Relaxed surfaces of TaN (P-62m)

Miller indices refer to the conventional cell with roughly a = 5.2 Å, c = 2.9 Å. A slab's termination, or an adsorbate's site, needn't be the most stable one. Unless it was free, the lattice is the bulk crystal's, which may come from another functional.

A (10-11) slab (12 N and 12 Ta atoms), relaxed in r2SCAN:
24
Lattice="5.2013 0 0 2.6007 5.3618 0 0 0 24.1472" pbc="T T F"
N 4.219 3.158 7.558
Ta 5.165 4.794 8.117
N 2.007 1.529 8.387
Ta 5.202 1.674 8.442
Ta 2.571 3.552 8.767
N 4.2 0.129 9.37
N 4.186 4.625 9.913
Ta 2.606 1.106 10.44
N 2.049 3.158 10.848
Ta 5.219 3.145 10.851
Ta 2.602 5.202 11.251
N 4.186 1.671 11.812
N 1.585 0.855 12.335
Ta 2.602 2.686 12.896
Ta 5.219 4.743 13.296
N 7.251 4.73 13.299
Ta 5.207 1.42 13.707
N 4.186 3.263 14.234
N 1.599 2.397 14.778
Ta 2.571 4.336 15.38
Ta 2.602 0.852 15.705
N 4.607 0.998 15.761
Ta 5.165 3.094 16.03
N 4.219 4.73 16.589

A (10-11) slab with F added as an adsorbate (1 F, 36 N and 36 Ta atoms), relaxed in r2SCAN with the first 36 atoms held:
73
Lattice="7.802 5.3618 0 -7.802 5.3618 0 0 0 24.1472" pbc="T T F"
N -0.983 3.158 6.308
N 4.219 3.158 6.308
N 1.618 8.52 6.308
Ta -5.237 4.794 6.867
Ta -0.036 4.794 6.867
Ta 5.165 4.794 6.867
N 2.007 1.529 7.137
N -0.594 6.89 7.137
N 4.607 6.89 7.137
Ta 0.001 1.674 7.192
Ta -2.6 7.036 7.192
Ta 2.602 7.036 7.192
Ta -2.631 3.552 7.517
Ta 2.571 3.552 7.517
Ta -0.03 8.914 7.517
N -3.602 5.491 8.12
N 1.599 5.491 8.12
N 6.801 5.491 8.12
N -6.216 4.625 8.663
N -1.015 4.625 8.663
N 4.186 4.625 8.663
Ta -5.196 6.468 9.19
Ta 0.005 6.468 9.19
Ta 5.207 6.468 9.19
Ta 0.017 3.145 9.601
N -3.152 3.158 9.598
N 2.049 3.158 9.598
Ta -2.583 8.506 9.601
N -0.551 8.52 9.598
Ta 2.618 8.506 9.601
Ta -2.599 5.202 10.001
Ta 2.602 5.202 10.001
Ta 0.001 10.564 10.001
N -1.016 1.671 10.562
N -3.616 7.033 10.562
N 1.585 7.033 10.562
N -6.218 6.219 11.093
N -1.012 6.211 11.083
N 4.185 6.215 11.082
Ta -2.597 2.686 11.647
Ta 0.003 8.046 11.643
Ta 2.596 2.682 11.658
N -3.143 4.731 12.044
Ta 0.01 4.733 12.045
N 2.043 4.725 12.037
Ta 5.214 4.74 12.038
Ta -5.178 4.75 12.05
N -0.555 10.101 12.054
Ta 0.001 1.437 12.466
Ta -2.587 6.781 12.451
Ta 2.606 6.784 12.451
N -1.024 3.249 12.991
N 4.186 3.26 12.98
N 1.589 8.624 12.987
N -0.993 7.759 13.516
N 4.2 7.761 13.52
N 1.61 2.409 13.609
Ta -2.598 4.331 14.125
Ta 2.608 4.36 14.106
Ta -0.031 9.7 14.129
N -0.633 0.956 14.444
Ta 0.011 6.207 14.439
Ta 5.193 6.216 14.444
Ta -5.165 6.185 14.451
N -3.159 6.356 14.505
N 2.024 6.358 14.508
Ta -2.624 8.448 14.777
Ta 2.578 8.454 14.777
Ta -0.01 3.06 14.93
N -6.174 4.724 15.326
N -0.963 4.744 15.331
N 4.225 4.716 15.337
F 0.486 2.412 16.632

A (10-11) slab with F added as an adsorbate (1 F, 36 N and 36 Ta atoms), relaxed in r2SCAN with the first 36 atoms held:
73
Lattice="7.802 5.3618 0 -7.802 5.3618 0 0 0 24.1472" pbc="T T F"
N -0.983 3.158 6.308
N 4.219 3.158 6.308
N 1.618 8.52 6.308
Ta -5.237 4.794 6.867
Ta -0.036 4.794 6.867
Ta 5.165 4.794 6.867
N 2.007 1.529 7.137
N -0.594 6.89 7.137
N 4.607 6.89 7.137
Ta 0.001 1.674 7.192
Ta -2.6 7.036 7.192
Ta 2.602 7.036 7.192
Ta -2.631 3.552 7.517
Ta 2.571 3.552 7.517
Ta -0.03 8.914 7.517
N -3.602 5.491 8.12
N 1.599 5.491 8.12
N 6.801 5.491 8.12
N -6.216 4.625 8.663
N -1.015 4.625 8.663
N 4.186 4.625 8.663
Ta -5.196 6.468 9.19
Ta 0.005 6.468 9.19
Ta 5.207 6.468 9.19
Ta 0.017 3.145 9.601
N -3.152 3.158 9.598
N 2.049 3.158 9.598
Ta -2.583 8.506 9.601
N -0.551 8.52 9.598
Ta 2.618 8.506 9.601
Ta -2.599 5.202 10.001
Ta 2.602 5.202 10.001
Ta 0.001 10.564 10.001
N -1.016 1.671 10.562
N -3.616 7.033 10.562
N 1.585 7.033 10.562
N -6.216 6.214 11.086
N -1.018 6.219 11.082
N 4.187 6.219 11.093
Ta 2.603 2.688 11.636
Ta -0.005 8.045 11.644
Ta -2.602 2.688 11.657
Ta 5.225 4.742 12.049
Ta 0.019 4.752 12.043
N -0.544 10.089 12.044
Ta -5.183 4.746 12.052
N -3.151 4.723 12.052
N 2.054 4.738 12.051
Ta 0 1.421 12.452
Ta -2.599 6.77 12.46
Ta 2.608 6.784 12.462
N -1.016 3.282 12.988
N 4.184 3.256 12.985
N 1.583 8.615 12.985
N 1.59 2.405 13.491
N -1.017 7.762 13.524
N 4.223 7.757 13.612
Ta -2.566 4.329 14.121
Ta 2.574 4.324 14.122
Ta -0.007 9.675 14.132
Ta 5.241 6.165 14.433
Ta -5.218 6.256 14.439
N -0.568 0.999 14.504
Ta 0.01 6.246 14.456
N -3.2 6.334 14.518
N 2.011 6.348 14.498
Ta 0.005 3.102 14.78
Ta -2.655 8.438 14.784
Ta 2.519 8.41 14.806
N -0.931 4.738 15.349
N 4.227 4.721 15.339
N -6.173 4.765 15.311
F -3.674 3.697 15.923
